Relaxed point defects in LiCuZnGeS4 (I-4)

Each is one defect in a periodic cell, named by the atoms that it adds and removes. Nearby atoms may have rearranged, and its site needn't be the most stable one. Unless it was free, the lattice is the bulk crystal's, which may come from another functional.

S in place of one Cu atom (Cu5Ge6Li6S25Zn6, charge +1), loosely relaxed in r2SCAN:
48
Lattice="2.6395 -7.9185 -5.4595 -2.6395 7.9185 -5.4595 10.558 0 0" pbc="T T T"
S 9.094 -1.334 -9.687
S 1.496 1.301 -9.693
S 3.958 -1.337 -9.621
S 6.596 1.319 -9.638
Zn 10.544 -2.601 -8.35
Ge 7.903 0.025 -8.357
Zn 0.053 2.608 -8.409
Ge 2.665 -0.047 -8.322
Zn 5.311 -2.602 -8.216
Zn 5.275 2.593 -8.209
S 9.212 1.295 -7.152
S 1.327 -1.237 -7.078
S 9.216 -3.968 -6.951
S 1.334 3.95 -6.957
S 6.66 -1.199 -6.922
S 3.929 1.191 -6.916
S 3.966 -3.944 -6.795
S 6.617 3.947 -6.802
Cu 5.362 -5.169 -5.466
Li 2.578 -2.469 -5.544
Li 8.02 -2.509 -5.51
Cu 5.297 -0.004 -5.525
Li 2.536 2.483 -5.527
Li 8.007 2.465 -5.515
Cu 5.208 5.166 -5.478
Cu 10.442 -5.166 -5.442
Cu 0.115 5.155 -5.439
S 10.367 0.113 -4.689
S 11.789 -3.864 -4.155
S 6.638 -3.881 -4.109
S 4.082 -1.345 -4.1
S 6.502 1.323 -4.08
S -1.218 3.872 -4.118
S 3.928 3.868 -4.129
S 1.219 1.24 -3.694
S 9.269 -1.281 -3.628
Ge 5.302 -2.687 -2.773
Ge 5.262 2.678 -2.79
Ge 10.689 -2.798 -2.565
Zn 2.853 -0.202 -2.544
Zn 7.694 0.184 -2.48
Ge -0.102 2.786 -2.545
S 6.527 -1.462 -1.35
S 3.985 1.461 -1.403
S 1.377 -1.483 -1.272
S 9.203 1.477 -1.25
Li 5.242 0.011 -0.065
Li 0.009 -0.011 -0.02

Li in place of one S atom (Cu6Ge6Li7S23Zn6, charge +1), relaxed in r2SCAN:
48
Lattice="2.6395 -7.9185 -5.4595 -2.6395 7.9185 -5.4595 10.558 0 0" pbc="T T T"
S 3.947 -1.21 -9.568
S 1.41 1.35 -9.57
S 9.156 -1.281 -9.535
S 6.72 1.366 -9.549
Zn 5.298 -2.587 -8.183
Zn 10.591 -2.62 -8.24
Ge 7.921 0.038 -8.222
Ge 2.661 0.05 -8.239
Zn 5.302 2.604 -8.16
Zn 0.044 2.664 -8.213
S 9.236 -4.006 -6.894
S 3.94 -3.926 -6.887
S 1.404 -1.24 -6.887
S 6.636 -1.19 -6.866
S 9.218 1.309 -6.874
S 1.347 4.07 -6.854
S 3.902 1.275 -6.82
S 6.608 4.066 -6.849
Cu 10.288 -0.318 -5.817
Li 7.994 -7.837 -5.48
Cu 10.587 -5.255 -5.534
Cu 5.227 -5.202 -5.513
Li 2.666 -2.615 -5.473
Li 7.929 -2.611 -5.503
Cu 5.286 0.032 -5.488
Cu 0.071 5.429 -5.52
Li 13.098 -7.799 -5.445
Li 2.471 2.54 -5.357
Li 7.953 2.72 -5.435
Cu 5.263 5.292 -5.435
S -1.211 4.095 -4.158
S 6.604 -3.999 -4.102
S 11.831 -3.948 -4.122
S 4.157 -1.405 -4.095
S 9.35 -1.276 -4.064
S 6.511 1.372 -4.115
S 3.987 3.938 -4.109
Ge 0.249 2.73 -3.038
Li 0.211 0.248 -2.924
Ge 10.573 -2.724 -2.774
Ge 5.286 2.684 -2.783
Ge 5.4 -2.721 -2.747
Zn 7.863 0.12 -2.686
Zn 3.164 -0.405 -2.351
S 9.316 1.522 -1.526
S 6.616 -1.391 -1.406
S 1.263 -1.325 -1.442
S 3.97 1.467 -1.39

Li in place of one S atom (Cu6Ge6Li7S23Zn6, charge -1), relaxed in r2SCAN:
48
Lattice="2.6395 -7.9185 -5.4595 -2.6395 7.9185 -5.4595 10.558 0 0" pbc="T T T"
Li 5.455 0.01 -10.891
S 3.957 -1.314 -9.624
S 1.366 1.331 -9.637
S 6.739 1.436 -9.569
S 9.099 -1.276 -9.498
Ge 2.682 0.043 -8.369
Zn 5.225 2.855 -8.421
Zn 10.519 -2.706 -8.3
Zn 5.268 -2.653 -8.152
Ge 7.845 0.06 -8.195
Zn 0.111 2.643 -8.137
S 3.969 1.406 -7.157
S 1.386 -1.311 -7.11
S 9.199 1.269 -6.857
S 6.641 4.03 -6.912
S 9.214 -3.998 -6.82
S 3.88 -3.927 -6.833
S 6.521 -1.147 -6.821
S 1.431 3.805 -6.629
Cu 10.356 -0.372 -5.905
Cu 5.098 0.182 -5.559
Cu 5.238 -5.179 -5.48
Cu 10.673 -5.171 -5.475
Li 7.915 -2.497 -5.44
Li 2.73 -2.324 -5.435
Li 7.845 2.597 -5.419
Cu 5.348 5.144 -5.36
Cu 0.064 5.194 -5.447
Li 2.678 2.187 -5.238
S 2.973 -0.14 -4.566
S 1.41 -3.888 -4.075
S 6.377 -3.702 -4.101
S -1.299 3.924 -4.122
S 9.497 -1.215 -4.03
S 6.463 1.237 -4.021
S 4.02 3.85 -4.023
Li 0.97 0.152 -3.371
Ge 0.187 2.595 -2.929
Ge 10.685 -2.68 -2.707
Ge 5.281 2.592 -2.655
Zn 7.928 0.03 -2.603
Ge 5.114 -2.519 -2.509
Zn 3.487 -0.631 -2.475
S 1.395 -1.388 -1.374
S 9.285 1.48 -1.422
S 6.748 -1.464 -1.269
S 4.02 1.376 -1.261
Li 10.483 0.004 -0.038

Li in place of one S atom (Cu6Ge6Li7S23Zn6, charge -3), loosely relaxed in r2SCAN:
48
Lattice="2.6395 -7.9185 -5.4595 -2.6395 7.9185 -5.4595 10.558 0 0" pbc="T T T"
S 6.491 1.177 -9.713
S 3.853 -1.332 -9.493
S 9.031 -1.291 -9.496
S 1.351 1.28 -9.493
Zn 5.291 2.445 -8.315
Zn 10.387 -2.623 -8.226
Ge 2.562 -0.071 -8.173
Zn 5.162 -2.676 -8.017
Ge 7.928 0.228 -8.032
Zn 0.071 2.546 -7.948
S 9.122 -4.102 -6.851
S 1.307 -1.37 -6.872
S 6.535 -1.301 -6.822
S 3.85 1.207 -6.804
S 6.518 3.844 -6.78
S 1.432 4.172 -6.83
S 3.843 -3.992 -6.688
Li 3.673 3.539 -6.429
S -0.452 1.572 -5.998
Cu 10.507 -5.357 -5.454
Cu 5.256 -5.322 -5.482
Li 7.847 -2.673 -5.457
Cu 5.236 -0.054 -5.436
Li 8.09 2.567 -5.402
Cu -0.061 5.273 -5.402
Li 7.806 7.869 -5.445
Li 2.509 -2.679 -5.3
Cu 5.22 5.218 -5.332
Cu 0.468 -0.273 -5.072
Li 1.73 2.037 -5.021
S 6.495 1.295 -4.067
S 6.517 -4.031 -4.042
S 9.357 -1.435 -4.032
S 3.932 -1.283 -4.03
S 3.852 3.83 -4.043
S 9.166 4.061 -3.995
S 11.739 -4.142 -3.899
Zn 2.03 0.037 -3.226
Ge 0.167 2.609 -2.917
Ge 5.281 -2.534 -2.838
Zn 8.006 0.034 -2.697
Ge 5.177 2.541 -2.713
Ge 10.498 -2.766 -2.614
S 3.77 1.306 -1.521
S 1.236 -1.46 -1.367
S 6.664 -1.424 -1.414
S 9.28 1.436 -1.419
Li 5.11 -0.082 -0.163

Li in place of one S atom (Cu6Ge6Li7S23Zn6, charge -2, atomic moments summing to 0.6 μB), relaxed in r2SCAN:
48
Lattice="2.6395 -7.9185 -5.4595 -2.6395 7.9185 -5.4595 10.558 0 0" pbc="T T T"
S 6.446 1.188 -9.713
S 3.856 -1.331 -9.482
S 9.07 -1.33 -9.475
S 1.364 1.267 -9.499
Zn 5.279 2.48 -8.312
Zn 10.446 -2.661 -8.199
Ge 2.58 -0.063 -8.163
Zn 5.182 -2.68 -8.039
Ge 7.918 0.224 -8.044
Zn 0.065 2.539 -7.993
S 9.107 -4.104 -6.854
S 1.365 -1.377 -6.823
S 6.526 -1.298 -6.825
S 3.828 1.24 -6.787
S 6.527 3.862 -6.777
S 1.391 4.177 -6.842
S 3.874 -4.049 -6.736
Li 3.67 3.592 -6.453
S -0.497 1.534 -6.069
Cu 5.267 -5.341 -5.472
Li 7.863 -2.636 -5.458
Cu 5.247 -0.022 -5.46
Cu 10.457 -5.341 -5.428
Li 8.092 2.579 -5.392
Cu -0.067 5.281 -5.39
Li 7.804 7.855 -5.418
Li 2.544 -2.776 -5.33
Cu 5.233 5.233 -5.334
Li 1.728 2.111 -5.166
Cu 0.418 -0.257 -5.101
S 3.912 -1.29 -4.094
S 6.499 1.295 -4.07
S 3.851 3.833 -4.067
S 6.485 -3.978 -4.045
S 9.372 -1.392 -3.995
S -1.293 4 -3.958
S 11.728 -4.136 -3.908
Zn 2.14 0.049 -3.088
Ge 5.239 -2.517 -2.828
Ge 0.163 2.487 -2.828
Zn 7.971 0.039 -2.67
Ge 5.178 2.553 -2.742
Ge 10.501 -2.765 -2.614
S 3.758 1.298 -1.549
S 1.246 -1.44 -1.371
S 6.625 -1.427 -1.411
S 9.236 1.421 -1.354
Li 5.085 -0.078 -0.156

Li in place of one Ge atom (Cu6Ge5Li7S24Zn6, charge -3), relaxed in r2SCAN:
48
Lattice="2.6395 -7.9185 -5.4595 -2.6395 7.9185 -5.4595 10.558 0 0" pbc="T T T"
S 3.902 -1.308 -9.536
S 9.143 -1.296 -9.505
S 1.423 1.313 -9.54
S 6.643 1.323 -9.492
Zn 10.622 -2.728 -8.304
Ge 2.629 -0.035 -8.197
Ge 7.922 0.019 -8.185
Zn 0.001 2.64 -8.2
Zn 5.212 -2.707 -8.086
Zn 5.28 2.637 -8.139
S 9.216 -4.029 -6.854
S 1.306 -1.273 -6.89
S 3.986 -3.975 -6.755
S 6.624 -1.22 -6.848
S 3.942 1.219 -6.843
S 9.24 1.242 -6.844
S 1.321 4.036 -6.842
S 6.618 4.055 -6.844
Cu 5.302 -5.255 -5.477
Cu 10.547 -5.302 -5.472
Li 2.674 -2.637 -5.487
Li 7.907 -2.647 -5.467
Cu 0.033 -0.011 -5.444
Cu 5.281 -0.012 -5.442
Li 2.631 2.608 -5.438
Li 7.932 2.669 -5.438
Cu -0.038 5.288 -5.448
Cu 5.28 5.288 -5.442
S 1.305 1.312 -4.167
S -1.3 3.962 -4.165
S 11.774 -3.951 -4.081
S 9.294 -1.334 -4.079
S 6.519 1.321 -4.06
S 4.042 3.956 -4.06
S 6.559 -3.966 -4.033
S 4.059 -1.346 -4.045
Zn 2.58 0.086 -2.844
Ge 5.28 -2.661 -2.725
Ge 10.567 -2.605 -2.737
Li 0.006 2.635 -2.727
Ge 5.28 2.638 -2.727
Zn 7.985 0.064 -2.625
S 1.335 -1.368 -1.431
S 6.575 -1.422 -1.387
S 3.985 1.386 -1.393
S 9.214 1.333 -1.297
Li 5.291 0.003 -0.004
Li 10.528 -0.002 -0.025

Li in place of one Ge atom (Cu6Ge5Li7S24Zn6, charge -2, atomic moments summing to 0.8 μB), relaxed in r2SCAN:
48
Lattice="2.6395 -7.9185 -5.4595 -2.6395 7.9185 -5.4595 10.558 0 0" pbc="T T T"
S 3.894 -1.31 -9.533
S 9.145 -1.309 -9.504
S 1.421 1.313 -9.529
S 6.645 1.316 -9.488
Zn 10.621 -2.72 -8.296
Ge 2.64 -0.028 -8.192
Ge 7.921 0.005 -8.184
Zn 0 2.638 -8.186
Zn 5.233 -2.692 -8.097
Zn 5.28 2.639 -8.136
S 9.23 -4.041 -6.857
S 1.332 -1.291 -6.883
S 3.999 -3.983 -6.779
S 6.631 -1.225 -6.839
S 3.944 1.223 -6.839
S 9.242 1.223 -6.842
S 1.318 4.054 -6.844
S 6.618 4.053 -6.839
Li 7.919 -7.911 -5.458
Li 13.146 -7.908 -5.462
Cu 10.541 -5.315 -5.479
Cu 5.301 -5.245 -5.479
Li 2.695 -2.652 -5.463
Li 7.92 -2.65 -5.459
Cu 0.064 -0.021 -5.472
Cu 5.286 -0.013 -5.451
Cu -0.063 5.297 -5.474
Li 2.628 2.618 -5.435
Li 7.933 2.658 -5.435
Cu 5.275 5.289 -5.45
S 1.299 1.297 -4.176
S -1.295 3.98 -4.176
S 11.779 -3.954 -4.071
S 9.304 -1.331 -4.075
S 6.515 1.317 -4.061
S 4.045 3.959 -4.06
S 6.554 -3.958 -4.03
S 4.056 -1.333 -4.044
Zn 2.58 0.078 -2.837
Ge 5.281 -2.646 -2.723
Ge 10.559 -2.614 -2.734
Li 0.003 2.637 -2.726
Ge 5.28 2.638 -2.738
Zn 7.967 0.051 -2.637
S 1.309 -1.351 -1.424
S 6.571 -1.417 -1.378
S 3.97 1.398 -1.398
S 9.201 1.341 -1.32

Cu in place of one S atom (Cu7Ge6Li6S23Zn6, charge -1), loosely relaxed in r2SCAN:
48
Lattice="2.6395 -7.9185 -5.4595 -2.6395 7.9185 -5.4595 10.558 0 0" pbc="T T T"
S 9.145 -1.252 -9.569
S 3.951 -1.282 -9.55
S 1.438 1.339 -9.544
S 6.625 1.341 -9.512
Zn 10.523 -2.633 -8.281
Ge 2.694 0.017 -8.232
Ge 7.891 0.026 -8.235
Zn 0.062 2.7 -8.204
Zn 5.255 -2.676 -8.146
Zn 5.292 2.639 -8.121
S 1.434 -1.35 -6.966
S 3.912 -4.036 -6.859
S 9.19 -3.947 -6.857
S 6.633 -1.226 -6.862
S 9.205 1.298 -6.906
S 6.635 4.109 -6.861
S 3.935 1.239 -6.806
S 1.406 3.97 -6.78
Cu 10.377 -0.307 -5.94
Cu 5.306 -5.254 -5.507
Li 7.91 2.69 -5.459
Cu 0.07 5.302 -5.464
Cu 10.463 -5.162 -5.378
Li 2.703 -2.63 -5.434
Li 8.002 -2.494 -5.374
Cu 5.306 -0.014 -5.435
Cu 5.268 5.258 -5.406
Li 2.438 2.221 -5.122
S 6.636 -3.992 -4.09
S 11.798 -3.885 -4.05
S 6.522 1.374 -4.057
S 3.974 3.899 -4.1
S -1.314 4.051 -4.144
S 4.176 -1.443 -4.048
S 9.485 -1.058 -3.992
Cu 0.676 0.595 -3.863
Zn 2.76 0.098 -3.052
Ge -0.022 2.572 -2.873
Ge 5.377 -2.73 -2.707
Ge 10.665 -2.544 -2.658
Ge 5.259 2.68 -2.719
Zn 7.891 0.15 -2.595
S 6.638 -1.414 -1.383
S 1.431 -1.308 -1.38
S 3.988 1.391 -1.429
S 9.162 1.522 -1.259
Li 5.305 0.017 -0.055
Li 0.007 0.065 -0.057

Cu in place of one S atom (Cu7Ge6Li6S23Zn6, charge -3), relaxed in r2SCAN:
48
Lattice="2.6395 -7.9185 -5.4595 -2.6395 7.9185 -5.4595 10.558 0 0" pbc="T T T"
S 6.411 1.318 -9.738
S 9.034 -1.172 -9.579
S 3.92 -1.333 -9.546
S 1.406 1.299 -9.495
Zn 10.349 -2.514 -8.314
Zn 5.27 2.615 -8.271
Ge 2.685 -0.033 -8.212
Zn 5.276 -2.64 -8.074
Ge 7.905 0.361 -8.136
Zn 0.14 2.588 -7.957
S 1.49 -1.492 -6.998
S 9.194 -3.997 -6.864
S 6.607 -1.228 -6.873
S 3.958 1.231 -6.858
S 3.921 -3.983 -6.771
S 6.615 3.931 -6.819
S 1.465 4.131 -6.775
S 9.963 1.454 -6.124
Cu 10.625 -0.634 -5.627
Cu 5.275 -5.312 -5.496
Li 7.866 -2.602 -5.488
Cu 5.303 -0.028 -5.454
Cu -0.043 5.318 -5.455
Cu 10.501 -5.273 -5.413
Li 2.66 2.51 -5.381
Li 8.049 2.598 -5.438
Cu 5.299 5.239 -5.426
Li 2.639 -2.703 -5.305
Cu 0.832 1.264 -4.408
S 6.519 -3.961 -4.096
S 6.533 1.338 -4.067
S 4.011 3.927 -4.053
S 9.111 4.146 -4.097
S 9.346 -1.417 -4.011
S 4.068 -1.338 -4.04
S 11.821 -4.096 -3.92
Zn 2.457 0.205 -3.166
Ge 0.018 2.742 -2.879
Ge 5.345 -2.6 -2.747
Zn 8.002 0.098 -2.681
Ge 5.264 2.632 -2.709
Ge 10.6 -2.706 -2.635
S 1.343 -1.357 -1.451
S 3.895 1.363 -1.491
S 6.694 -1.392 -1.422
S 9.241 1.502 -1.36
Li 5.188 -0.068 -0.16
Li 10.526 0.002 -0.041

Cu in place of one S atom (Cu7Ge6Li6S23Zn6, charge -2, atomic moments summing to 0.6 μB), relaxed in r2SCAN:
48
Lattice="2.6395 -7.9185 -5.4595 -2.6395 7.9185 -5.4595 10.558 0 0" pbc="T T T"
S 6.424 1.319 -9.702
S 3.922 -1.31 -9.552
S 9.058 -1.242 -9.562
S 1.407 1.299 -9.519
Zn 10.415 -2.579 -8.315
Zn 5.255 2.628 -8.255
Ge 2.68 -0.019 -8.219
Zn 5.281 -2.632 -8.118
Ge 7.921 0.318 -8.127
Zn 0.166 2.618 -8.009
S 1.507 -1.484 -6.982
S 9.184 -4.007 -6.878
S 6.584 -1.234 -6.877
S 3.94 -4.009 -6.8
S 3.917 1.253 -6.847
S 6.625 3.935 -6.813
S 1.432 4.197 -6.825
S -0.492 1.482 -6.142
Cu 10.539 -0.649 -5.714
Cu 5.289 -5.293 -5.481
Li 7.87 -2.592 -5.496
Cu 5.297 0.001 -5.48
Li 2.566 2.599 -5.471
Li 8.103 2.581 -5.462
Li 7.858 7.908 -5.46
Cu 10.469 -5.26 -5.405
Cu 5.283 5.233 -5.444
Cu -0.041 5.32 -5.432
Li 2.652 -2.724 -5.32
Cu 0.813 1.175 -4.346
S 6.509 -3.921 -4.088
S 4.029 -1.286 -4.069
S 6.538 1.351 -4.095
S 3.981 3.914 -4.087
S 9.361 -1.38 -4.009
S -1.319 4.05 -4.047
S 11.814 -4.082 -3.94
Zn 2.45 0.142 -2.957
Ge 5.331 -2.541 -2.769
Ge 0.053 2.648 -2.777
Zn 7.982 0.116 -2.695
Ge 5.259 2.641 -2.748
Ge 10.588 -2.715 -2.649
S 3.902 1.379 -1.484
S 1.311 -1.37 -1.406
S 6.694 -1.372 -1.43
S 9.224 1.493 -1.328
Li 5.208 -0.048 -0.148

Cu in place of one Ge atom (Cu7Ge5Li6S24Zn6, charge -3), relaxed in r2SCAN:
48
Lattice="2.6395 -7.9185 -5.4595 -2.6395 7.9185 -5.4595 10.558 0 0" pbc="T T T"
S 3.9 -1.315 -9.53
S 9.157 -1.301 -9.509
S 1.426 1.317 -9.534
S 6.642 1.32 -9.504
Zn 10.643 -2.739 -8.312
Ge 2.631 -0.035 -8.192
Ge 7.919 0.01 -8.188
Zn 0.001 2.64 -8.19
Zn 5.202 -2.723 -8.08
Zn 5.279 2.637 -8.148
S 9.224 -4.026 -6.864
S 1.31 -1.278 -6.882
S 6.611 -1.231 -6.852
S 3.954 -4.019 -6.781
S 3.942 1.224 -6.839
S 9.24 1.234 -6.84
S 1.32 4.044 -6.838
S 6.618 4.05 -6.84
Cu 5.302 -5.253 -5.482
Cu 10.547 -5.303 -5.476
Li 2.672 -2.655 -5.488
Li 7.916 -2.642 -5.471
Cu 0.036 -0.011 -5.442
Cu 5.28 -0.013 -5.439
Li 2.618 2.612 -5.434
Li 7.944 2.667 -5.433
Cu -0.044 5.287 -5.445
Cu 5.281 5.29 -5.44
S 11.773 -3.955 -4.074
S 9.297 -1.328 -4.072
S 1.258 1.347 -4.146
S 6.525 1.322 -4.06
S -1.253 3.927 -4.141
S 4.037 3.955 -4.061
S 6.559 -3.963 -4.045
S 4.045 -1.342 -4.048
Zn 2.557 0.096 -2.853
Ge 5.282 -2.654 -2.728
Ge 10.566 -2.605 -2.731
Cu 0.008 2.633 -2.715
Ge 5.28 2.638 -2.731
Zn 7.998 0.081 -2.619
S 1.331 -1.362 -1.423
S 6.587 -1.41 -1.392
S 3.977 1.383 -1.403
S 9.246 1.378 -1.322
Li 5.283 -0.001 -0.007
Li 10.53 0.017 -0.027

Cu in place of one Ge atom (Cu7Ge5Li6S24Zn6, charge -2, atomic moments summing to 0.9 μB), relaxed in r2SCAN:
48
Lattice="2.6395 -7.9185 -5.4595 -2.6395 7.9185 -5.4595 10.558 0 0" pbc="T T T"
S 3.892 -1.316 -9.526
S 9.167 -1.324 -9.511
S 1.422 1.311 -9.525
S 6.653 1.304 -9.498
Zn 10.648 -2.741 -8.285
Ge 2.638 -0.03 -8.19
Ge 7.924 -0.012 -8.19
Zn 0 2.639 -8.187
Zn 5.223 -2.708 -8.099
Zn 5.28 2.638 -8.149
S 9.232 -4.041 -6.86
S 1.333 -1.285 -6.87
S 1.321 4.06 -6.85
S 3.971 -4.025 -6.797
S 6.621 -1.237 -6.846
S 3.94 1.225 -6.839
S 9.239 1.216 -6.85
S 6.621 4.051 -6.839
Li 13.152 -7.893 -5.47
Cu 5.301 -5.252 -5.466
Cu 10.542 -5.307 -5.466
Li 2.688 -2.666 -5.471
Li 7.927 -2.644 -5.464
Cu 0.056 -0.013 -5.46
Cu 5.285 -0.013 -5.45
Cu -0.057 5.29 -5.462
Li 2.622 2.633 -5.447
Li 7.939 2.645 -5.446
Cu 5.276 5.289 -5.449
S 1.237 1.366 -4.151
S -1.233 3.911 -4.151
S 11.778 -3.952 -4.066
S 4.034 -1.319 -4.052
S 9.307 -1.326 -4.067
S 6.52 1.32 -4.064
S 4.042 3.955 -4.063
S 6.548 -3.945 -4.038
Zn 2.552 0.098 -2.827
Ge 5.276 -2.63 -2.73
Ge 10.561 -2.611 -2.731
Cu 0.002 2.638 -2.717
Ge 5.281 2.638 -2.736
Zn 7.977 0.066 -2.638
S 1.308 -1.356 -1.411
S 6.58 -1.405 -1.386
S 3.968 1.398 -1.401
S 9.229 1.383 -1.337
Li 5.273 0.002 -0.003

Zn in place of one S atom (Cu6Ge6Li6S23Zn7, charge -2), loosely relaxed in r2SCAN:
48
Lattice="2.6395 -7.9185 -5.4595 -2.6395 7.9185 -5.4595 10.558 0 0" pbc="T T T"
S 6.424 1.299 -9.713
S 9.042 -1.184 -9.587
S 3.908 -1.327 -9.543
S 1.396 1.295 -9.504
Zn 10.338 -2.524 -8.3
Zn 5.279 2.61 -8.265
Ge 2.667 -0.035 -8.218
Zn 5.264 -2.62 -8.076
Ge 7.919 0.343 -8.141
Zn 0.147 2.598 -7.994
S 1.469 -1.475 -6.977
S 9.174 -3.999 -6.858
S 6.618 -1.227 -6.883
S 3.953 1.214 -6.866
S 3.904 -3.998 -6.798
S 6.616 3.943 -6.814
S 1.431 4.169 -6.809
S 10.039 1.499 -6.097
Cu 10.523 -0.629 -5.682
Cu 5.259 -5.311 -5.503
Li 7.857 -2.595 -5.476
Cu 5.328 -0.012 -5.476
Li 8.06 2.588 -5.455
Li 2.752 2.671 -5.548
Cu 10.465 -5.262 -5.398
Cu 5.286 5.237 -5.425
Cu -0.055 5.324 -5.434
Li 2.624 -2.732 -5.322
Zn 0.967 1.169 -4.312
S 6.516 -3.972 -4.094
S 4.103 -1.374 -4.101
S 6.526 1.347 -4.081
S 9.122 4.128 -4.077
S 9.338 -1.383 -3.993
S 3.995 3.938 -4.043
S 11.807 -4.093 -3.927
Zn 2.593 0.053 -3.044
Ge 5.361 -2.601 -2.758
Ge -0.063 2.757 -2.824
Zn 7.96 0.112 -2.673
Ge 5.259 2.636 -2.721
Ge 10.593 -2.707 -2.644
S 3.897 1.359 -1.484
S 1.341 -1.358 -1.44
S 6.682 -1.396 -1.419
S 9.204 1.512 -1.34
Li 5.192 -0.071 -0.146
Li 10.515 0.011 -0.041

Zn in place of one S atom (Cu6Ge6Li6S23Zn7, charge -4), loosely relaxed in r2SCAN:
48
Lattice="2.6395 -7.9185 -5.4595 -2.6395 7.9185 -5.4595 10.558 0 0" pbc="T T T"
S 9.037 -1.46 -9.649
S 1.42 1.337 -9.566
S 3.877 -1.298 -9.499
S 6.628 1.162 -9.517
Zn 10.389 -2.691 -8.258
Ge 2.579 -0.013 -8.212
Zn 0.316 2.88 -8.169
Zn 5.169 -2.681 -8.089
Ge 8.05 -0.047 -8.089
Zn 5.376 2.516 -8.122
S 1.162 -1.227 -6.951
S 6.516 -1.311 -6.876
S 1.629 4.391 -6.896
S 9.123 -4.057 -6.797
S 3.842 1.229 -6.841
S 3.864 -3.949 -6.691
Cu 9.819 0.077 -6.574
S 6.709 3.557 -6.586
S 0.039 2.072 -6.063
Cu 5.349 -5.211 -5.459
Cu 5.294 0.053 -5.509
Li 2.353 2.557 -5.528
Cu 5.286 4.989 -5.517
Li 7.874 7.841 -5.46
Li 8.022 -2.422 -5.435
Li 8.327 2.323 -5.359
Cu 10.466 -5.259 -5.297
Li 2.479 -2.563 -5.342
Cu -0.052 5.286 -5.346
S 9.203 -0.601 -4.477
Zn 0.763 0.548 -4.335
S 6.75 -3.97 -4.095
S 4.168 -1.346 -4.112
S 3.83 3.865 -4.058
S 6.433 1.401 -4.02
S 11.86 -4.047 -3.931
S -1.32 4.001 -3.924
Zn 2.495 -0.174 -2.913
Ge 5.569 -2.504 -2.842
Ge 10.302 -2.729 -2.663
Zn 8.011 0.256 -2.734
Ge 0.071 2.567 -2.722
Ge 5.143 2.635 -2.699
S 6.904 -1.368 -1.47
S 3.861 1.313 -1.429
S 1.317 -1.467 -1.319
S 9.208 1.483 -1.228
Li 5.325 -0.094 -0.11

Zn in place of one S atom (Cu6Ge6Li6S23Zn7, charge -1, atomic moments summing to 0.7 μB), loosely relaxed in r2SCAN:
48
Lattice="2.6395 -7.9185 -5.4595 -2.6395 7.9185 -5.4595 10.558 0 0" pbc="T T T"
S 6.428 1.302 -9.691
S 3.916 -1.31 -9.556
S 9.056 -1.235 -9.574
S 1.402 1.294 -9.517
Zn 10.388 -2.571 -8.307
Zn 5.265 2.622 -8.251
Ge 2.675 -0.026 -8.225
Zn 5.273 -2.606 -8.113
Ge 7.928 0.315 -8.131
Zn 0.166 2.615 -8.028
S 1.496 -1.487 -6.982
S 9.173 -4.002 -6.874
S 6.608 -1.23 -6.881
S 3.923 1.232 -6.852
S 3.935 -4.008 -6.805
S 6.619 3.944 -6.807
S 1.399 4.218 -6.848
S -0.471 1.472 -6.138
Cu 10.506 -0.669 -5.726
Li 2.699 2.738 -5.606
Li 13.131 -7.91 -5.462
Cu 5.273 -5.298 -5.485
Li 7.872 -2.586 -5.477
Cu 5.33 0.008 -5.496
Li 8.098 2.57 -5.481
Cu 10.429 -5.247 -5.389
Cu 5.272 5.234 -5.438
Cu -0.053 5.334 -5.429
Li 2.631 -2.743 -5.327
Zn 0.889 1.109 -4.283
S 6.511 -3.937 -4.09
S 4.064 -1.317 -4.125
S 6.536 1.357 -4.103
S 3.975 3.933 -4.064
S -1.331 4.055 -4.058
S 9.36 -1.354 -3.987
S 11.802 -4.087 -3.938
Zn 2.598 -0.003 -2.885
Ge 5.343 -2.555 -2.777
Ge 5.262 2.644 -2.756
Zn 7.939 0.119 -2.684
Ge -0.044 2.71 -2.715
Ge 10.581 -2.722 -2.649
S 3.897 1.384 -1.484
S 1.303 -1.361 -1.405
S 6.681 -1.384 -1.427
S 9.18 1.504 -1.309
Li 5.206 -0.053 -0.146

Zn in place of one S atom (Cu6Ge6Li6S23Zn7, charge -3, atomic moments summing to 0.7 μB), relaxed in r2SCAN:
48
Lattice="2.6395 -7.9185 -5.4595 -2.6395 7.9185 -5.4595 10.558 0 0" pbc="T T T"
S 9.03 -1.419 -9.624
S 1.418 1.336 -9.56
S 3.888 -1.276 -9.509
S 6.666 1.183 -9.439
Zn 10.4 -2.656 -8.256
Ge 2.59 -0.01 -8.201
Zn 5.145 -2.724 -8.125
Zn 5.343 2.544 -8.137
Zn 0.286 2.831 -8.15
Ge 8.038 -0.091 -8.003
S 6.473 -1.363 -6.875
S 1.2 -1.245 -6.933
S 1.577 4.341 -6.887
S 9.147 -4.067 -6.824
S 3.847 1.244 -6.831
S 3.85 -4.011 -6.737
S 6.659 3.763 -6.683
Cu 9.794 -0.05 -6.425
S -0.056 1.997 -6.048
Cu 5.343 -5.245 -5.494
Li 7.973 -2.491 -5.475
Cu 5.293 0.04 -5.518
Li 2.322 2.523 -5.503
Cu 5.228 5.078 -5.492
Li 2.524 -2.586 -5.387
Li 8.266 2.521 -5.438
Cu -0.008 5.296 -5.372
Li 7.844 7.881 -5.446
Cu 10.464 -5.274 -5.292
S 9.355 -0.896 -4.297
Zn 0.794 0.594 -4.301
S 6.702 -3.979 -4.098
S 4.157 -1.358 -4.12
S 6.498 1.397 -4.11
S 3.852 3.848 -4.088
S -1.314 4.056 -3.951
S 11.844 -4.021 -3.948
Zn 2.575 -0.09 -2.927
Ge 5.521 -2.529 -2.832
Zn 7.995 0.196 -2.76
Ge 0.014 2.555 -2.756
Ge 5.199 2.631 -2.747
Ge 10.487 -2.652 -2.635
S 6.82 -1.344 -1.469
S 3.921 1.323 -1.452
S 1.362 -1.394 -1.314
S 9.165 1.473 -1.257
Li 5.351 -0.034 -0.055
